Relaxed structures: P42/mnm GeO2(100) on Fm-3m BaO(100)

6 cells of GeO2(100) on 5 of BaO(100), with [010] along [01-3]; the film is strained by +1.1% and −0.9% in the plane and +0.0% along its normal. The learned potential PET-MAD placed the film on the substrate, for up to three pairs of terminations. DFT then relaxed up to 6 Å on each side of the interface, with the rest of the substrate held and the rest of the film rigid, and the same atoms of each slab alone.

The interface (35 Ba, 48 Ge and 131 O atoms), relaxed in r2SCAN+rVV10:
214
Lattice="3.9007 7.8013 0 -7.8013 3.9007 0 0 0 50.4" pbc="T T F"
Ba -3.901 3.9 6.777
Ba 0 3.9 6.777
Ba -3.901 7.8 6.777
Ba -0.001 7.8 6.777
Ba 3.9 7.8 6.777
O -1.955 1.942 6.916
O -5.856 5.843 6.916
O -1.955 5.843 6.916
O 1.946 5.843 6.916
O -1.955 9.743 6.916
O -0.007 0.004 9.449
O -3.908 3.905 9.449
O -0.007 3.905 9.449
O -3.908 7.806 9.449
O -0.007 7.806 9.449
Ba -1.947 1.954 9.507
Ba -5.848 5.855 9.507
Ba -1.947 5.855 9.507
Ba 1.953 5.855 9.507
Ba -1.947 9.755 9.507
Ba 0 0 12.287
O -1.95 1.95 12.287
Ba -3.901 3.901 12.287
Ba 0 3.901 12.287
O -5.851 5.851 12.287
O -1.95 5.851 12.287
O 1.95 5.851 12.287
Ba -3.901 7.801 12.287
Ba 0 7.801 12.287
O -1.95 9.752 12.287
O 0 0 15.046
Ba -1.95 1.95 15.046
O -3.901 3.901 15.046
O 0 3.901 15.046
Ba -5.851 5.851 15.046
Ba -1.95 5.851 15.046
Ba 1.95 5.851 15.046
O -3.901 7.801 15.046
O 0 7.801 15.046
Ba -1.95 9.752 15.046
Ba 0 0 17.804
O -1.95 1.95 17.804
Ba -3.901 3.901 17.804
Ba 0 3.901 17.804
O -5.851 5.851 17.804
O -1.95 5.851 17.804
O 1.95 5.851 17.804
Ba -3.901 7.801 17.804
Ba 0 7.801 17.804
O -1.95 9.752 17.804
Ba -1.931 1.962 20.616
O -7.796 3.903 20.597
O 0.017 3.916 20.623
Ba -5.86 5.856 20.604
Ba -1.934 5.852 20.599
Ba 1.949 5.862 20.605
O -3.908 7.793 20.602
O 0.019 7.818 20.641
Ba -1.944 9.747 20.587
O -3.901 3.9 20.665
O -1.981 5.867 23.119
O -1.929 9.693 23.117
O -1.895 1.997 23.163
O -5.86 5.835 23.169
O 1.942 5.9 23.166
Ba -3.903 3.903 23.393
Ba -3.903 7.776 23.365
Ba 0.02 7.843 23.425
Ba -3.878 11.689 23.407
Ba 0.018 3.935 23.467
O -0.557 0.444 26.204
O -3.205 1.731 26.203
O -5.749 3.109 26.184
O 1.399 4.292 26.226
O -1.147 5.644 26.187
O -3.777 6.944 26.188
Ge -1.642 1.565 27.169
Ge -4.237 2.869 27.209
Ge -6.814 4.197 27.213
Ge 0.362 5.456 27.208
Ge -2.238 6.753 27.186
Ge -4.854 8.052 27.203
O -2.439 3.168 27.939
O 2.12 5.768 27.948
O 0.163 1.868 27.955
O -5.037 4.468 27.984
O -0.483 7.067 27.964
O -3.088 8.358 27.961
O -0.195 4.391 28.579
O -2.794 5.69 28.561
O -5.393 6.99 28.575
O 1.751 8.3 28.563
O -0.859 9.596 28.576
O -3.451 10.896 28.565
Ge 0.695 2.926 29.401
Ge -1.903 4.229 29.394
Ge -4.5 5.531 29.407
Ge 2.647 6.837 29.393
Ge 0.045 8.13 29.401
Ge -2.561 9.428 29.4
O -0.993 2.807 30.225
O -3.586 4.111 30.23
O -6.191 5.411 30.234
O 0.963 6.708 30.225
O -1.641 8.01 30.232
O -4.245 9.31 30.225
O 1.288 4.114 30.745
O -1.312 5.416 30.745
O -3.912 6.713 30.747
O 3.237 8.016 30.744
O 0.635 9.314 30.747
O -1.965 10.616 30.747
Ge -1.58 1.629 31.595
Ge -4.181 2.929 31.595
Ge -6.781 4.229 31.595
Ge 0.37 5.53 31.595
Ge -2.23 6.83 31.595
Ge -4.831 8.13 31.595
O 0.1 1.743 32.448
O -2.501 3.043 32.448
O -5.101 4.343 32.448
O 2.05 5.644 32.448
O -0.55 6.944 32.448
O -3.151 8.244 32.448
O -0.225 4.343 32.943
O -2.826 5.643 32.943
O -5.426 6.943 32.943
O 1.725 8.244 32.943
O -0.875 9.544 32.943
O -3.476 10.844 32.943
Ge 0.695 2.929 33.795
Ge -1.905 4.229 33.795
Ge -4.506 5.529 33.795
Ge 2.646 6.83 33.795
Ge 0.045 8.13 33.795
Ge -2.555 9.43 33.795
O -0.985 2.816 34.647
O -3.586 4.116 34.647
O -6.186 5.416 34.647
O 0.965 6.716 34.647
O -1.635 8.017 34.647
O -4.236 9.317 34.647
O 1.29 4.116 35.142
O -1.311 5.416 35.142
O -3.911 6.716 35.142
O 3.24 8.016 35.142
O 0.639 9.316 35.142
O -1.961 10.617 35.142
Ge -1.58 1.629 35.994
Ge -4.181 2.929 35.994
Ge -6.781 4.229 35.994
Ge 0.37 5.53 35.994
Ge -2.23 6.83 35.994
Ge -4.831 8.13 35.994
O 0.1 1.743 36.847
O -2.501 3.043 36.847
O -5.101 4.343 36.847
O 2.05 5.644 36.847
O -0.55 6.944 36.847
O -3.151 8.244 36.847
O -0.225 4.343 37.342
O -2.826 5.643 37.342
O -5.426 6.943 37.342
O 1.725 8.244 37.342
O -0.875 9.544 37.342
O -3.476 10.844 37.342
Ge 0.695 2.929 38.194
Ge -1.905 4.229 38.194
Ge -4.506 5.529 38.194
Ge 2.646 6.83 38.194
Ge 0.045 8.13 38.194
Ge -2.555 9.43 38.194
O -0.987 2.815 39.039
O -3.588 4.116 39.039
O -6.188 5.416 39.039
O 0.963 6.716 39.039
O -1.637 8.016 39.039
O -4.238 9.316 39.039
O 1.289 4.115 39.553
O -1.312 5.416 39.553
O -3.912 6.716 39.553
O 3.239 8.016 39.553
O 0.638 9.316 39.553
O -1.962 10.617 39.553
Ge -1.578 1.631 40.392
Ge -4.178 2.932 40.392
Ge -6.779 4.232 40.392
Ge 0.372 5.532 40.392
Ge -2.228 6.832 40.392
Ge -4.829 8.133 40.392
O 0.132 1.802 41.202
O -2.469 3.102 41.202
O -5.069 4.402 41.202
O 2.082 5.702 41.202
O -0.518 7.003 41.202
O -3.119 8.303 41.202
O -0.156 4.474 41.823
O -2.756 5.774 41.823
O -5.357 7.074 41.823
O 1.795 8.374 41.823
O -0.806 9.675 41.823
O -3.406 10.975 41.823
Ge 0.661 2.86 42.595
Ge -1.939 4.16 42.595
Ge -4.54 5.46 42.595
Ge 2.611 6.76 42.595
Ge 0.011 8.06 42.595
Ge -2.59 9.361 42.595
O -0.873 3.044 43.561
O -3.473 4.345 43.561
O -6.074 5.645 43.561
O 1.078 6.945 43.561
O -1.523 8.245 43.561
O -4.123 9.545 43.561

The strained slab of P42/mnm GeO2(100) alone (48 Ge and 96 O atoms), relaxed in r2SCAN+rVV10:
144
Lattice="3.9007 7.8013 0 -7.8013 3.9007 0 0 0 30.72" pbc="T T F"
O -0.55 0.424 6.704
O -3.151 1.724 6.702
O -5.755 3.02 6.708
O 1.398 4.326 6.701
O -1.207 5.616 6.711
O -3.8 6.93 6.7
Ge -1.616 1.545 7.664
Ge -4.218 2.843 7.665
Ge -6.817 4.146 7.665
Ge 0.333 5.443 7.665
Ge -2.268 6.744 7.666
Ge -4.869 8.047 7.663
O 0.166 1.857 8.441
O -2.436 3.157 8.44
O -5.034 4.458 8.44
O 2.114 5.758 8.441
O -0.483 7.061 8.436
O -3.086 8.357 8.44
O -0.196 4.387 9.056
O -2.793 5.689 9.058
O -5.395 6.991 9.057
O 1.759 8.293 9.058
O -0.848 9.593 9.058
O -3.447 10.891 9.055
Ge 0.697 2.919 9.866
Ge -1.905 4.219 9.867
Ge -4.504 5.521 9.865
Ge 2.645 6.821 9.866
Ge 0.046 8.122 9.863
Ge -2.556 9.421 9.866
O -0.986 2.802 10.706
O -3.591 4.102 10.705
O -6.187 5.404 10.708
O 0.963 6.705 10.708
O -1.637 8.005 10.706
O -4.24 9.305 10.707
O 1.285 4.106 11.22
O -1.316 5.406 11.221
O -3.918 6.706 11.221
O 3.234 8.006 11.22
O 0.633 9.304 11.222
O -1.967 10.607 11.221
Ge -1.583 1.621 12.061
Ge -4.183 2.921 12.061
Ge -6.784 4.222 12.061
Ge 0.367 5.522 12.061
Ge -2.233 6.822 12.061
Ge -4.833 8.122 12.061
O 0.097 1.735 12.914
O -2.503 3.035 12.914
O -5.104 4.336 12.914
O 2.048 5.636 12.914
O -0.553 6.936 12.914
O -3.153 8.236 12.914
O -0.228 4.335 13.409
O -2.828 5.636 13.409
O -5.429 6.936 13.409
O 1.723 8.236 13.409
O -0.878 9.536 13.409
O -3.478 10.836 13.409
Ge 0.693 2.921 14.261
Ge -1.908 4.221 14.261
Ge -4.508 5.521 14.261
Ge 2.643 6.822 14.261
Ge 0.043 8.122 14.261
Ge -2.558 9.422 14.261
O -0.988 2.808 15.113
O -3.588 4.108 15.113
O -6.189 5.409 15.113
O 0.962 6.709 15.113
O -1.638 8.009 15.113
O -4.238 9.309 15.113
O 1.287 4.108 15.608
O -1.314 5.408 15.608
O -3.914 6.708 15.608
O 3.237 8.009 15.608
O 0.637 9.309 15.608
O -1.964 10.609 15.608
Ge -1.583 1.621 16.46
Ge -4.183 2.921 16.46
Ge -6.784 4.222 16.46
Ge 0.367 5.522 16.46
Ge -2.233 6.822 16.46
Ge -4.833 8.122 16.46
O 0.097 1.735 17.313
O -2.503 3.035 17.313
O -5.104 4.336 17.313
O 2.048 5.636 17.313
O -0.553 6.936 17.313
O -3.153 8.236 17.313
O -0.228 4.335 17.808
O -2.828 5.636 17.808
O -5.429 6.936 17.808
O 1.723 8.236 17.808
O -0.878 9.536 17.808
O -3.478 10.836 17.808
Ge 0.693 2.921 18.66
Ge -1.908 4.221 18.66
Ge -4.508 5.521 18.66
Ge 2.643 6.822 18.66
Ge 0.043 8.122 18.66
Ge -2.558 9.422 18.66
O -0.99 2.808 19.505
O -3.59 4.108 19.505
O -6.191 5.408 19.505
O 0.961 6.708 19.505
O -1.64 8.009 19.505
O -4.24 9.309 19.505
O 1.286 4.108 20.019
O -1.315 5.408 20.019
O -3.915 6.708 20.019
O 3.236 8.008 20.019
O 0.636 9.309 20.019
O -1.965 10.609 20.019
Ge -1.581 1.624 20.858
Ge -4.181 2.924 20.858
Ge -6.782 4.224 20.858
Ge 0.37 5.524 20.858
Ge -2.231 6.824 20.858
Ge -4.831 8.125 20.858
O 0.129 1.794 21.669
O -2.471 3.094 21.669
O -5.072 4.394 21.669
O 2.08 5.694 21.669
O -0.521 6.995 21.669
O -3.121 8.295 21.669
O -0.158 4.466 22.289
O -2.759 5.766 22.289
O -5.359 7.066 22.289
O 1.792 8.367 22.289
O -0.808 9.667 22.289
O -3.409 10.967 22.289
Ge 0.658 2.852 23.061
Ge -1.942 4.152 23.061
Ge -4.543 5.452 23.061
Ge 2.609 6.753 23.061
Ge 0.008 8.053 23.061
Ge -2.592 9.353 23.061
O -0.875 3.037 24.027
O -3.476 4.337 24.027
O -6.076 5.637 24.027
O 1.075 6.937 24.027
O -1.525 8.238 24.027
O -4.126 9.538 24.027
